Relaxed structures: amorphous SiO2/HfO2 with an oxide layer of 75% Dy and 25% Ho

Each slab has the added oxide between SiO2 below and HfO2 above. Learned potentials melted, quenched and relaxed it. DFT then relaxed only its middle, for up to 12 steps.

A slab (Dy6Hf24Ho2O108Si24), relaxed in r2SCAN:
164
Lattice="10.5 0 0 0 10.5 0 0 0 29" pbc="T T F"
O 7.487 4.775 5.171
O 4.785 4.361 5.281
O 6.222 2.207 5.444
O 2.153 3.563 5.641
O 9.976 4.324 5.605
O 9.567 6.902 5.637
Si 6.265 3.812 5.73
O 0.274 1.742 5.93
Si 8.825 5.439 5.934
O 1.538 8.068 5.857
O 9.984 9.557 6.026
O 6.051 10.086 6.003
O 8.296 1.01 6.097
Si 0.625 3.317 6.175
Si 3.409 4.463 6.163
O 2.889 5.972 6.185
O 4.306 8.141 6.261
Si 6.728 1.001 6.427
Si 10.488 8.053 6.375
Si 9.77 0.587 6.518
Si 2.859 7.511 6.625
Si 5.507 8.925 7.007
O 6.395 3.799 7.35
O 8.242 5.737 7.421
O 6.797 7.999 7.445
O 0.604 3.731 7.729
O 3.838 4.085 7.698
O 0.049 7.833 8.026
O 9.853 0.628 8.125
O 6.477 1.127 8.055
Si 7.15 6.618 8.238
O 2.609 7.785 8.209
O 4.895 9.647 8.325
Si 5.287 4.387 8.36
O 5.663 5.964 8.426
Si 1.227 7.311 9.043
Si 5.361 0.497 9.056
O 4.054 1.445 9.168
Si 0.97 4.033 9.261
O 1.065 5.661 9.372
Si 10.371 1.371 9.473
O 1.451 0.881 9.582
O 7.797 6.943 9.686
O 10.302 2.971 9.83
O 2.34 3.341 9.82
O 5.347 3.858 9.883
Si 2.758 1.793 10.06
O 1.132 8.123 10.404
O 5.974 0.183 10.509
O 9.654 0.615 10.709
Si 7.378 6.949 11.256
Si 5.324 4.541 11.366
O 6.568 5.568 11.515
O 6.382 8.221 11.529
O 2.958 1.212 11.557
Dy 1.472 9.802 11.573
O 3.972 5.261 11.785
Si 6.38 9.817 11.819
O 8.102 2.442 12.041
Si 8.897 1.015 12.119
O 8.648 7.073 12.24
O 7.845 10.288 12.287
O 5.534 3.229 12.396
O 3.183 8.656 12.412
O 1.39 3.304 12.561
O 5.315 10.128 13.009
O 1.007 6.08 13.149
O 10.083 0.968 13.188
Si 6.996 2.913 13.152
Ho 3.333 6.488 13.351
O 0.639 8.945 13.413
Dy 3.189 2.361 13.467
Si 1.12 4.485 13.574
Si 3.951 9.466 13.584
Hf 9.972 7.438 13.655
O 7.347 4.335 13.87
O 6.902 1.753 14.235
O 3.039 0.125 14.292
O 2.602 4.499 14.356
O 10.415 4.236 14.638
O 4.27 8.251 14.633
O 5.004 5.547 14.691
O 8.899 9.028 14.834
Ho 0.113 0.005 14.935
Si 6.549 5.109 15.07
O 7.377 6.452 15.387
O 1.545 1.991 15.467
O 4.371 2.403 15.491
O 10.122 7.011 15.632
Hf 0.142 3.176 16.239
Dy 3.778 4.369 16.209
O 2.444 6.655 16.226
O 9.4 1.541 16.27
Dy 6.791 1.941 16.302
O 6.441 4.033 16.307
Hf 8.116 8.003 16.306
Dy 3.191 0.941 16.558
Hf 4.13 7.625 16.554
O 6.105 8.582 16.936
Hf 0.497 6.302 17.221
O 1.611 4.45 17.266
O 9.501 4.604 17.291
O 3.387 9.352 17.297
O 1.046 0.015 17.417
O 4.949 5.889 17.351
O 8.598 9.689 17.631
O 5.435 0.805 17.742
O 9.115 7.174 17.995
Hf 9.691 0.827 18.207
O 3.23 2.513 18.339
O 8.082 2.213 18.524
O 1.222 7.607 18.535
O 0.266 2.521 18.632
Hf 5.467 9.342 18.736
Hf 1.94 9.326 18.874
O 4.173 7.76 18.962
Hf 8.835 3.987 19.05
Hf 1.856 3.768 19.171
Hf 5.342 6.136 19.22
O 6.771 7.638 19.325
Hf 8.555 8.55 19.319
Dy 4.976 1.955 19.463
O 7.071 4.887 19.636
O 0.15 4.912 19.698
O 3.64 4.884 19.696
O 10.451 10.001 19.677
O 7.102 10.148 19.739
O 3.741 10.451 19.699
O 1.857 3.596 21.33
O 5.359 3.593 21.328
O 8.854 3.595 21.327
O 1.861 8.846 21.334
O 5.354 8.844 21.328
O 8.856 8.844 21.33
O 1.856 0.873 21.526
O 5.354 0.872 21.527
O 8.856 0.871 21.524
O 1.857 6.124 21.524
O 5.357 6.121 21.522
O 8.857 6.123 21.524
Hf 0.106 5.011 21.812
Hf 3.606 5.009 21.81
Hf 7.106 5.009 21.811
Hf 0.106 10.261 21.815
Hf 3.605 10.259 21.816
Hf 7.104 10.259 21.812
Hf 1.856 2.346 22.914
Hf 5.356 2.347 22.915
Hf 8.855 2.347 22.912
Hf 1.858 7.595 22.916
Hf 5.357 7.596 22.912
Hf 8.857 7.596 22.915
O 0.105 1.202 23.339
O 3.604 1.2 23.341
O 7.106 1.201 23.337
O 0.103 3.643 23.285
O 3.607 3.641 23.286
O 7.106 3.643 23.288
O 0.107 6.45 23.339
O 3.608 6.448 23.337
O 7.107 6.45 23.336
O 0.105 8.892 23.29
O 3.609 8.891 23.292
O 7.104 8.892 23.287

A slab (Dy6Hf24Ho2O108Si24), relaxed in r2SCAN:
164
Lattice="10.5 0 0 0 10.5 0 0 0 29" pbc="T T F"
O 8.751 1.072 5.088
O 0.899 1.515 5.205
O 9.747 3.645 5.295
O 7.981 8.925 5.365
O 6.188 0.344 5.565
O 3.649 1.097 5.62
O 9.071 6.394 5.572
Si 9.928 2.061 5.675
Si 7.746 10.481 5.805
O 7.373 4.471 5.944
Si 8.949 4.845 6.077
Si 2.13 1.106 6.203
Si 8.864 7.868 6.247
O 10.311 8.581 6.326
Si 5.07 1.144 6.418
O 5.533 2.681 6.584
O 1.906 10.106 6.78
Si 6.373 3.944 7.095
O 9.815 1.931 7.304
O 2.064 2.247 7.336
O 8.029 0.079 7.411
O 5.334 5.141 7.436
Si 0.784 9.171 7.463
O 9.45 4.824 7.634
O 8.181 7.773 7.732
O 4.922 0.519 7.918
O 1.421 7.861 8.148
Si 9.256 0.728 8.243
O 7.304 3.575 8.388
O 10.433 10.126 8.475
O 3.167 4.187 8.585
Si 4.35 5.271 8.704
Si 2.384 2.801 8.8
O 3.718 6.763 8.784
Si 8.455 4.596 8.908
O 3.12 9.569 8.888
Si 2.791 8.014 9.134
Si 4.051 0.336 9.24
O 7.607 5.891 9.242
Si 7.649 7.489 9.277
O 3.167 1.642 9.61
O 1.119 3.341 9.642
O 8.805 1.096 9.755
O 6.046 7.821 9.769
O 5.132 4.796 10.021
O 9.307 4.165 10.226
O 5.03 0.019 10.446
O 8.643 8.058 10.37
Si 0.413 4.502 10.527
O 0.61 6.088 10.565
O 3.333 8.045 10.736
Si 4.953 7.792 10.983
Si 8.752 0.65 11.328
Si 5.643 4.97 11.521
O 7.256 0.14 11.732
O 7.175 5.178 11.763
Dy 10.189 7.78 11.81
O 4.912 6.422 11.937
O 9.868 10.092 11.888
Si 5.684 10.393 11.919
O 0.578 4.005 12.076
O 5.48 8.75 12.211
O 8.997 1.93 12.324
O 5.071 3.817 12.498
Dy 8.684 4.107 12.793
O 4.863 0.644 13.022
O 1.454 1.848 13.415
Si 1.145 3.428 13.503
O 9.186 6.56 13.453
O 1.347 7.438 13.629
Dy 10.005 0.747 13.947
Si 5.623 3.706 14.051
O 2.328 4.315 14.115
Dy 5.059 7.247 14.069
O 7.186 3.55 14.183
Dy 3.248 0.878 14.405
O 10.33 3.8 14.424
O 9.177 9.072 14.429
O 3.569 8.804 14.547
Si 8.559 7.572 14.598
Si 1.983 8.508 14.661
O 1.291 10 14.662
O 4.727 2.596 14.837
O 5.006 5.089 14.807
O 6.974 7.545 14.778
Ho 0.652 5.806 15.197
Hf 3.518 3.98 15.901
O 9.321 7.071 16.008
O 2.455 2.204 16.067
O 1.512 7.928 16.127
O 9.463 0.917 16.18
O 2.354 5.452 16.383
Dy 10.267 9.356 16.441
O 4.166 3.152 17.737
O 1.05 0.095 17.778
O 7.437 2.956 17.847
O 0.24 5.498 17.806
O 7.267 0.465 17.928
O 4.282 8.275 17.855
O 4.077 0.573 17.953
Hf 2.271 1.76 18.034
Hf 9.075 1.757 17.977
O 0.402 2.699 18
O 4.321 5.723 17.999
O 7.367 5.661 17.959
Ho 2.432 6.96 17.993
Hf 9.127 6.688 18.095
Hf 5.724 1.83 18.306
O 7.665 8.199 18.268
O 10.333 8.295 18.447
Hf 5.829 7.074 18.47
Hf 0.491 4.256 19.416
Hf 4.023 9.628 19.418
O 2.315 3.227 19.497
Hf 7.481 4.312 19.497
Hf 3.993 4.429 19.494
Hf 7.381 9.762 19.491
O 2.336 8.512 19.61
Hf 0.758 9.713 19.551
O 9.283 0.3 19.685
O 9.185 3.224 19.685
O 5.726 3.222 19.772
O 2.256 5.696 19.88
O 9.204 5.809 19.942
O 5.74 8.532 19.892
O 2.314 0.57 19.959
O 5.751 0.562 19.956
O 5.8 5.783 20.033
O 0.523 4.626 21.618
O 4.015 4.618 21.615
O 7.516 4.62 21.613
O 0.515 9.875 21.613
O 4.017 9.87 21.61
O 7.521 9.869 21.611
O 0.518 1.903 21.804
O 4.018 1.896 21.807
O 7.52 1.896 21.807
O 4.018 7.145 21.809
O 7.52 7.146 21.808
O 0.52 7.151 21.806
Hf 2.266 0.785 22.093
Hf 5.768 0.783 22.094
Hf 9.27 0.783 22.096
Hf 2.268 6.033 22.101
Hf 5.768 6.032 22.098
Hf 9.27 6.034 22.097
Hf 0.519 3.369 23.199
Hf 4.017 3.367 23.198
Hf 7.519 3.367 23.196
Hf 0.519 8.621 23.197
Hf 4.019 8.619 23.195
Hf 7.52 8.618 23.196
O 2.266 2.219 23.622
O 5.769 2.219 23.621
O 9.27 2.22 23.624
O 2.269 4.662 23.578
O 5.767 4.66 23.571
O 9.266 4.661 23.568
O 2.269 7.473 23.625
O 5.769 7.47 23.621
O 9.27 7.47 23.624
O 2.267 9.913 23.565
O 5.768 9.911 23.567
O 9.267 9.912 23.571

A slab (Dy6Hf24Ho2O108Si24), relaxed in r2SCAN:
164
Lattice="10.5 0 0 0 10.5 0 0 0 30" pbc="T T F"
O 8.5 3.417 5.275
O 6.526 1.433 5.793
Si 7.221 2.867 6.194
O 3.839 0.305 6.363
O 5.876 3.805 6.407
Si 9.366 3.855 6.664
Si 5.399 0.698 6.76
O 9.153 5.465 6.817
O 0.466 3.497 6.884
O 6.089 9.77 7.027
O 1.533 9.385 7.214
Si 2.679 0.043 7.511
O 8.234 2.994 7.547
O 3.312 3.668 7.508
O 7.688 7.738 7.605
O 1.906 1.447 7.743
Si 4.943 3.433 7.718
Si 1.785 3.06 7.809
O 5.182 1.82 7.95
Si 8.811 6.591 7.938
O 10.291 7.312 8.13
Si 6.584 8.789 8.195
Si 1.046 8.331 8.393
O 2.461 7.602 8.836
O 5.242 8.067 8.817
O 5.672 4.279 8.898
O 3.459 9.999 8.857
O 8.081 5.749 9.135
O 7.314 9.8 9.243
O 1.367 3.552 9.306
Si 3.756 8.474 9.389
O 0.505 9.265 9.607
O 8.061 1.427 10.336
O 3.678 3.581 10.441
Si 5.139 4.216 10.453
Si 2.12 3.955 10.677
Si 8.612 5.514 10.676
O 10.183 5.805 10.712
Si 7.665 10.374 10.682
O 8.45 3.952 11.008
O 3.905 8.186 11.001
O 2.119 5.569 11.101
Si 0.069 9.249 11.143
O 5.066 5.678 11.184
O 8.978 9.546 11.219
Si 7.6 2.631 11.271
O 6.057 3.138 11.251
Si 0.801 6.264 11.793
O 7.97 6.462 11.826
O 0.66 7.891 11.821
O 6.512 10.361 11.77
O 1.521 3.102 11.857
Si 4.576 7.016 11.966
O 0.634 10.479 12.023
O 5.908 7.739 12.589
O 7.901 2.015 12.794
Si 7.406 7.3 13.129
O 2.952 0.285 13.335
O 0.643 5.71 13.305
O 3.621 6.892 13.274
Dy 4.965 10.089 13.256
Si 1.388 0.283 13.433
O 8.205 8.621 13.553
O 9.19 3.977 13.838
Dy 1.335 3.562 13.861
Dy 8.982 0.021 14.088
O 0.553 1.507 14.103
Si 7.945 3.034 14.073
O 6.424 3.715 14.212
O 7.465 6.317 14.434
O 0.713 9.572 14.405
O 5.573 1.283 14.608
O 3.524 3.129 14.693
Si 5.123 2.841 14.863
Ho 9.581 5.746 14.936
Si 3.876 7.399 14.869
O 4.759 8.738 14.881
O 8.323 2.049 15.33
O 2.378 7.761 15.464
O 4.479 6.162 15.674
Si 1.085 8.641 15.706
O 10.255 7.66 15.791
O 0.615 4.103 15.977
O 8.2 9.937 16.108
Dy 6.334 5.387 16.282
O 5.421 3.218 16.428
O 8.522 4.724 16.63
Dy 6.515 0.948 16.668
Hf 9.663 3.029 16.936
Dy 2.894 2.742 16.962
O 0.826 9.475 17.067
Hf 9.072 8.522 17.195
O 4.316 1.05 17.346
O 0.836 1.798 17.426
O 7.622 7.154 17.39
O 8.141 1.846 17.872
O 2.766 4.113 18.612
O 9.983 7.075 18.63
O 9.802 4.213 18.745
O 6.569 4.796 18.692
Hf 1.056 0.241 18.804
Hf 8.296 5.817 18.827
O 2.752 7.044 18.774
O 9.546 9.675 18.854
O 6.415 10.244 18.907
Ho 1.239 5.728 18.992
O 2.849 9.682 18.956
Hf 4.33 0.529 19.253
Hf 8.235 0.713 19.533
O 2.526 1.573 19.624
O 10.166 1.497 19.857
O 4.955 2.352 19.938
O 7.954 7.394 20.182
Hf 2.891 8.152 20.311
Hf 3.062 3.36 20.409
Hf 6.312 3.764 20.399
O 4.808 7.468 20.441
Hf 9.937 8.303 20.506
Hf 6.318 8.623 20.503
O 7.828 2.31 20.616
Hf 9.742 3.29 20.554
O 0.94 9.73 20.741
O 1.137 4.234 20.838
O 1.042 7.112 20.761
O 8.221 4.782 20.851
O 4.581 4.626 21.001
O 8.133 9.83 21.035
O 4.705 9.984 20.978
O 2.862 3.424 22.601
O 6.358 3.428 22.604
O 9.864 3.432 22.599
O 2.863 8.676 22.592
O 6.363 8.68 22.596
O 9.863 8.681 22.6
O 2.864 0.703 22.794
O 6.365 0.707 22.789
O 9.864 0.708 22.786
O 2.862 5.95 22.788
O 6.364 5.954 22.791
O 9.862 5.958 22.797
Hf 1.11 4.839 23.083
Hf 4.613 4.835 23.082
Hf 8.114 4.842 23.085
Hf 1.113 10.09 23.078
Hf 4.615 10.089 23.078
Hf 8.114 10.091 23.079
Hf 2.864 2.173 24.185
Hf 6.364 2.173 24.184
Hf 9.865 2.175 24.181
Hf 2.864 7.423 24.176
Hf 6.364 7.426 24.18
Hf 9.864 7.428 24.185
O 1.112 1.025 24.607
O 4.616 1.026 24.606
O 8.114 1.025 24.607
O 1.109 3.467 24.557
O 4.609 3.468 24.561
O 8.115 3.467 24.555
O 1.115 6.277 24.608
O 4.613 6.277 24.602
O 8.111 6.278 24.613
O 1.115 8.719 24.551
O 4.612 8.718 24.55
O 8.113 8.72 24.553

A slab (Dy6Hf24Ho2O108Si24), relaxed in r2SCAN:
164
Lattice="10.5 0 0 0 10.5 0 0 0 29" pbc="T T F"
O 1.021 2.878 5.244
O 8.848 3.365 5.224
O 9.662 0.844 5.374
O 3.728 3.622 5.409
O 1.872 5.429 5.431
O 8.934 8.699 5.371
O 8.555 5.945 5.453
O 5.6 1.878 5.712
O 6.349 4.383 5.706
Si 10.038 2.383 5.764
Si 2.183 3.877 5.839
Si 7.954 4.515 5.97
O 3.03 7.819 6.058
Si 8.817 10.15 6.106
Si 5.149 3.364 6.157
Si 9.135 7.288 6.173
O 4.617 9.996 6.226
O 7.244 10.468 6.223
Si 1.817 6.752 6.386
O 0.26 7.228 6.35
Si 5.798 0.552 6.602
Si 4.233 8.568 6.893
O 5.679 7.827 7.088
O 10.024 2.492 7.392
O 2.139 3.711 7.46
O 8.223 7.359 7.532
O 8.171 4.303 7.585
O 9.385 9.998 7.607
O 4.959 3.397 7.785
O 2.187 6.271 7.897
O 5.723 0.973 8.185
Si 9.48 3.697 8.334
Si 6.803 7.678 8.257
O 0.044 4.913 8.436
O 3.749 8.803 8.407
O 1.15 9.013 8.405
Si 1.66 4.864 8.492
Si 5.056 2.248 8.91
Si 10.202 9.527 8.888
O 6.456 6.383 9.192
O 3.572 1.805 9.349
O 6.83 8.936 9.295
Si 2.441 8.732 9.367
O 0.047 0.505 9.563
O 9.295 2.95 9.77
O 8.017 0.642 10.018
O 9.305 8.79 10.013
O 2.052 4.876 10.056
O 5.897 2.75 10.206
Si 9.433 1.408 10.333
O 2.161 7.482 10.331
Si 7.883 9.566 10.371
O 2.613 9.974 10.379
Si 2.949 1.025 10.609
Si 6.464 6.486 10.806
Si 1.629 6.121 11.079
O 1.794 1.897 11.249
O 0.011 6.156 11.277
O 7.96 6.815 11.311
O 5.328 7.468 11.355
O 5.968 5.053 11.503
Si 6.216 3.438 11.621
O 4.19 0.831 11.708
O 9.706 1.253 11.919
O 7.499 9.504 11.954
O 7.692 3.136 12.17
Si 9.273 6.538 12.267
O 2.361 5.94 12.466
Dy 5.387 9.347 12.582
O 5.11 3.059 12.789
Hf 0.874 1.819 13.009
Ho 4.36 6.057 13.037
Si 4.313 1.65 13.154
O 8.766 5.289 13.159
O 9.656 7.736 13.275
Si 8.54 3.73 13.469
Dy 9.131 9.754 13.709
O 0.683 0.099 13.832
O 2.854 1.937 13.754
O 10.061 3.161 13.763
O 5.126 0.598 14.025
O 5.027 7.883 13.96
O 7.738 3.361 14.798
O 4.37 5.399 14.993
Dy 2.432 0.123 15.46
O 8.457 9.162 15.634
Dy 5.782 3.941 15.726
Ho 5.031 7.293 16.109
Dy 10.152 7.498 16.053
O 1.355 1.922 16.172
Dy 10.016 3.381 16.15
O 9.472 5.436 16.242
O 3.619 8.935 16.191
O 1.033 9.28 16.319
O 6.625 5.699 16.408
O 1.267 6.962 17.458
O 5.995 3.057 17.629
O 3.268 0.523 17.699
O 8.917 0.559 17.737
O 0.908 4.007 17.696
O 8.841 7.47 17.735
O 8.66 3.516 17.832
Hf 2.352 8.667 17.783
Hf 7.839 9.223 17.789
O 3.499 3.863 17.861
Hf 8.036 5.641 17.861
O 3.729 6.927 17.912
Hf 2.212 2.255 17.994
O 6.213 7.957 18.023
O 6.289 0.142 18.131
Hf 2.195 5.458 18.411
Hf 7.445 1.876 18.471
O 6.169 5.405 19.122
O 1.122 9.576 19.082
Hf 4.658 0.405 19.327
O 0.733 1.966 19.265
Hf 4.966 3.74 19.383
Hf 5.034 7.084 19.445
Hf 10.118 0.213 19.455
Hf 10.15 3.846 19.5
O 3.932 8.995 19.653
O 8.566 9.353 19.695
O 3.496 2.071 19.791
O 8.762 5.29 19.754
O 6.023 2.003 19.892
O 1.046 5.209 19.912
O 3.715 5.465 19.924
O 8.798 2.034 19.951
O 9.982 0.248 21.52
O 4.735 0.251 21.539
O 4.733 3.75 21.538
O 9.982 3.744 21.523
O 4.735 7.245 21.538
O 9.983 7.249 21.521
O 2.207 0.247 21.726
O 7.454 0.245 21.723
O 2.208 3.744 21.729
O 7.453 3.746 21.717
O 2.209 7.249 21.728
O 7.454 7.245 21.714
Hf 3.325 1.995 22.025
Hf 8.571 1.996 22.002
Hf 3.326 5.497 22.022
Hf 8.573 5.495 22.001
Hf 3.323 8.998 22.021
Hf 8.571 8.995 22
Hf 0.73 0.245 23.11
Hf 5.99 0.244 23.121
Hf 0.734 3.743 23.111
Hf 5.99 3.745 23.118
Hf 0.734 7.246 23.109
Hf 5.992 7.243 23.116
O 1.882 1.993 23.546
O 4.696 1.999 23.498
O 7.138 1.996 23.534
O 9.94 1.995 23.476
O 1.881 5.495 23.538
O 4.694 5.497 23.498
O 7.139 5.495 23.532
O 9.941 5.496 23.476
O 1.879 8.996 23.542
O 4.694 8.998 23.493
O 7.138 8.989 23.535
O 9.938 9.001 23.475

A slab (Dy6Hf24Ho2O108Si24), relaxed in r2SCAN:
164
Lattice="10.5 0 0 0 10.5 0 0 0 29" pbc="T T F"
O 0.058 4.29 5.047
O 0.013 8.662 5.039
O 8.322 10.027 5.118
O 9.067 2.102 5.155
O 1.52 6.485 5.29
O 8.272 7.332 5.313
O 6.614 1.457 5.437
O 2.605 4.09 5.412
O 2.578 8.879 5.379
O 8.034 4.657 5.509
Si 9.26 3.594 5.716
Si 9.034 8.709 5.688
Si 8.101 0.973 5.792
Si 1.323 4.971 5.787
Si 1.286 8.006 5.767
O 4.821 10.1 5.802
O 4.25 2.17 5.896
O 4.728 7.453 5.933
O 4.949 4.838 6.235
Si 3.943 8.838 6.229
Si 5.319 1.043 6.292
Si 3.852 3.66 6.324
Si 8.076 6.075 6.316
Si 5.199 6.271 6.939
O 6.773 6.34 7.2
O 9.481 3.463 7.333
O 9.126 8.83 7.313
O 8.233 0.871 7.415
O 1.112 4.947 7.415
O 9.29 6.03 7.398
O 1.049 8.034 7.38
O 3.565 8.89 7.808
O 5.707 0.946 7.882
O 3.523 3.583 7.885
Si 10.117 4.784 8.037
Si 10.39 8.672 8.316
O 4.507 6.543 8.386
Si 7.152 0.854 8.634
O 1.491 1.993 8.661
O 0.352 10.116 8.969
Si 2.785 2.919 9.103
Si 4.008 7.959 9.072
O 7.448 9.924 9.308
O 9.895 4.524 9.6
O 10.17 7.719 9.648
Si 0.914 0.916 9.734
O 4.041 2.096 9.697
O 6.853 1.946 9.818
O 5.165 8.771 9.817
O 7.311 7.284 9.98
O 2.248 3.96 10.175
O 2.889 7.7 10.211
Si 6.736 8.75 10.192
O 10.211 1.814 10.431
Si 5.408 2.291 10.571
O 2.104 0.605 10.83
Si 9.936 3.38 10.78
Dy 7.277 5.388 10.937
O 5.597 3.778 11.155
Si 10.032 7.51 11.278
O 8.539 3.539 11.541
O 4.943 1.087 11.626
O 3.158 5.571 11.746
Si 2.658 7.16 11.743
O 6.87 9.249 11.725
O 0.545 3.918 11.843
Si 3.308 1.117 11.865
Si 2.208 4.136 11.853
O 9.164 6.275 11.913
O 1.013 7.091 11.905
O 9.495 8.89 11.953
O 3.002 2.707 12.255
O 6.246 5.967 12.706
Si 8.124 9.363 12.736
O 3.333 7.917 12.979
O 8.273 0.334 13.345
O 2.979 0.45 13.292
Dy 7.951 2.444 13.384
Ho 4.62 4.669 13.379
O 2.134 4.427 13.59
Dy 0 5.234 13.656
O 5.812 2.953 13.757
O 7.749 8.344 13.968
Hf 7.239 6.323 14.397
Dy 1.812 2.023 14.549
O 10.208 2.946 14.466
O 8.422 4.767 14.467
Dy 3.616 9.297 14.687
O 5.374 0.096 15.065
O 0.262 6.682 15.187
O 5.63 5.509 15.288
Hf 5.418 1.993 15.467
O 7.543 2.196 15.551
O 1.944 10.494 15.591
O 3.497 2.654 15.75
Dy 7.039 9.362 15.94
O 5.264 8.136 16.15
Hf 9.154 3.145 16.227
O 7.857 7.224 16.209
Hf 9.738 6.949 16.774
O 0.043 1.742 16.864
O 9.466 4.941 17.222
Hf 5.517 6.357 17.212
O 10.376 8.866 17.337
Hf 1.322 10.344 17.441
O 5.47 2.015 17.455
O 3.888 5.172 17.684
O 3.062 9.56 17.93
O 7.722 9.634 18.021
O 8.369 2.401 18.053
Ho 3.49 2.941 18.139
O 6.991 5.627 18.232
O 1.811 1.51 18.638
Hf 10.171 1.908 18.93
O 9.44 7.068 18.934
O 4.74 7.362 18.946
Hf 6.625 2.135 19.082
Hf 9.072 9.007 19.205
Hf 8.706 5.166 19.292
O 10.316 3.739 19.427
Hf 4.319 9.264 19.378
O 0.052 10.346 19.497
O 5.628 0.296 19.611
O 5.104 3.383 19.601
Hf 3.385 5.746 19.559
O 2.406 4.066 19.871
O 1.956 6.966 20.013
O 7.469 3.795 20.128
O 7.941 1.291 20.645
O 3.014 9.661 20.874
O 0.045 1.832 21.034
O 7.943 6.235 21.128
O 10.2 5.296 21.15
O 4.526 5.449 21.244
O 8.115 9.066 21.184
O 5.431 8.823 21.326
Hf 1.319 0.273 21.525
Hf 1.034 3.618 21.49
Hf 6.018 3.931 21.511
Hf 6.46 0.169 21.593
O 5.323 2.009 21.666
Hf 0.926 6.88 21.747
O 0.468 8.849 21.862
O 2.346 2.169 22.017
Hf 6.597 7.353 22.273
Hf 9.017 1.854 22.436
O 1.962 5.075 22.496
O 7.651 3.349 22.557
Hf 8.806 5.162 22.653
Hf 3.805 8.989 22.729
Hf 9.19 9.133 22.894
O 10.338 0.404 23.046
O 6.528 5.425 22.959
O 2.509 7.402 22.954
O 7.84 0.31 23.101
Hf 3.932 1.759 23.099
O 10.114 3.542 23.078
Hf 3.816 5.662 23.059
O 9.889 6.822 23.139
O 5.124 0.07 23.219
O 2.611 0.051 23.258
O 4.894 7.375 23.492
O 4.263 3.709 23.573
O 7.656 8.111 23.666

A slab (Dy6Hf24Ho2O108Si24), relaxed in r2SCAN:
164
Lattice="10.5 0 0 0 10.5 0 0 0 29" pbc="T T F"
O 4.976 3.59 5.181
O 7.311 4.863 5.232
O 5.118 6.359 5.241
O 6.064 8.851 5.293
O 5.819 0.955 5.382
O 8.28 0.032 5.513
O 8.697 2.614 5.487
O 0.345 1.408 5.559
O 3.318 1.573 5.659
Si 5.746 4.946 5.697
Si 4.845 2.131 5.933
O 3.46 8.271 5.896
Si 6.719 10.214 5.918
Si 8.514 4.124 6.045
O 9.864 5.05 5.99
Si 5.002 7.804 5.971
Si 9.296 1.217 6.063
Si 1.825 1.175 6.237
O 1.703 10.051 6.242
O 1.164 7.209 6.448
Si 2.095 8.552 6.723
Si 0.31 5.913 7.022
O 5.679 4.941 7.33
O 5.481 2.404 7.443
O 1.847 2.175 7.525
O 7.958 3.794 7.541
O 5.318 7.782 7.571
O 6.62 9.999 7.555
O 9.252 0.925 7.692
O 1.253 4.799 7.754
Si 6.4 3.652 8.014
O 9.771 6.56 8.047
O 2.117 8.838 8.321
Si 1.799 3.466 8.503
Si 5.643 9.071 8.504
O 8.858 8.914 8.721
O 4.357 10.012 8.822
Si 9.104 0.009 9.01
Si 9.355 7.454 9.336
O 3.154 3.573 9.351
O 0.62 2.845 9.498
Si 2.86 9.734 9.471
O 6.337 3.612 9.611
O 2.469 0.809 9.749
O 0.008 0.197 9.823
O 8.021 0.794 9.955
O 6.254 8.82 9.955
O 8.295 6.552 10.124
Si 1.008 1.417 10.189
O 0.201 7.665 10.222
Ho 4.575 2.409 10.506
Dy 8.141 4.557 10.743
O 2.438 8.957 10.868
O 4.921 0.399 11.16
Si 5.814 9.579 11.369
Si 1.134 8.082 11.463
Si 7.838 0.941 11.575
O 1.121 1.75 11.759
O 6.859 2.264 11.757
O 9.899 3.851 11.876
O 7.219 10.06 12.086
O 9.176 1.292 12.349
O 1.768 6.874 12.325
O 5.239 8.422 12.276
Si 10.34 2.402 12.55
O 7.061 4.689 12.603
O 0.254 8.928 12.571
O 4.751 3.397 12.695
Si 6.418 3.248 13.028
O 9.138 6.839 13.027
O 4.624 5.982 13.099
Dy 0.483 5.22 13.486
Dy 3.611 7.849 13.508
Dy 6.833 6.848 13.573
Si 4.087 4.611 13.73
Si 9.87 8.116 13.716
O 0.188 2.747 14.036
O 2.503 4.587 13.973
O 6.761 2.66 14.432
O 8.797 9.045 14.525
O 5.395 7.883 14.81
O 0.318 7.391 14.859
O 4.671 4.4 15.213
O 7.555 6.178 15.432
O 0.46 10.106 15.535
O 0.147 4.76 15.56
O 3.051 8.483 15.67
Si 9.345 9.942 15.836
O 8.662 0.845 16.035
Ho 10 2.563 16.142
Dy 6.278 3.419 16.405
Hf 9.175 5.727 16.384
Hf 1.253 8.489 16.463
Dy 2.763 4.424 16.6
O 8.389 3.969 16.705
Hf 4.899 8.088 16.67
O 1.405 6.554 17.229
O 9.481 8.944 17.186
O 1.412 2.814 17.278
O 6.531 8.966 17.319
O 4.257 3.014 17.42
O 4.682 6.288 17.484
O 9.566 5.95 18.347
O 4.216 9.304 18.317
O 6.54 2.318 18.381
O 9.674 2.265 18.425
O 1.304 9.315 18.352
O 2.704 4.819 18.845
Hf 1.133 6.095 19.136
Hf 1.053 2.387 19.17
Hf 4.645 2.369 19.231
Hf 6.4 9.38 19.203
Hf 9.689 9.406 19.245
O 8.064 0.166 19.414
O 2.826 1.232 19.376
Hf 4.253 6.023 19.443
O 8 8.097 19.53
Hf 8.118 2.304 19.56
Hf 2.835 9.603 19.593
O 2.69 7.375 19.726
O 7.818 4.285 19.848
Hf 8.375 6.142 19.867
O 0.291 0.565 20.013
O 5.438 0.585 20.012
O 0.482 4.195 20.002
O 5.125 4.211 19.986
O 5.547 7.567 19.998
O 10.496 7.615 20.042
O 4.11 2.411 21.609
O 9.361 2.407 21.608
O 4.113 5.904 21.604
O 9.36 5.909 21.604
O 4.11 9.42 21.601
O 9.359 9.419 21.6
O 1.386 2.409 21.807
O 6.636 2.405 21.798
O 1.383 5.906 21.801
O 6.634 5.902 21.805
O 1.383 9.41 21.797
O 6.633 9.405 21.801
Hf 0.267 0.659 22.092
Hf 5.517 0.656 22.09
Hf 0.269 4.155 22.096
Hf 5.517 4.152 22.095
Hf 0.27 7.659 22.088
Hf 5.523 7.654 22.091
Hf 2.854 2.407 23.195
Hf 8.101 2.403 23.19
Hf 2.855 5.906 23.186
Hf 8.105 5.903 23.189
Hf 2.854 9.411 23.185
Hf 8.106 9.407 23.186
O 1.701 0.656 23.619
O 4.143 0.659 23.563
O 6.95 0.656 23.616
O 9.392 0.655 23.565
O 1.705 4.16 23.622
O 4.145 4.157 23.567
O 6.953 4.151 23.62
O 9.393 4.158 23.564
O 1.708 7.658 23.61
O 4.147 7.66 23.557
O 6.958 7.654 23.616
O 9.397 7.66 23.557
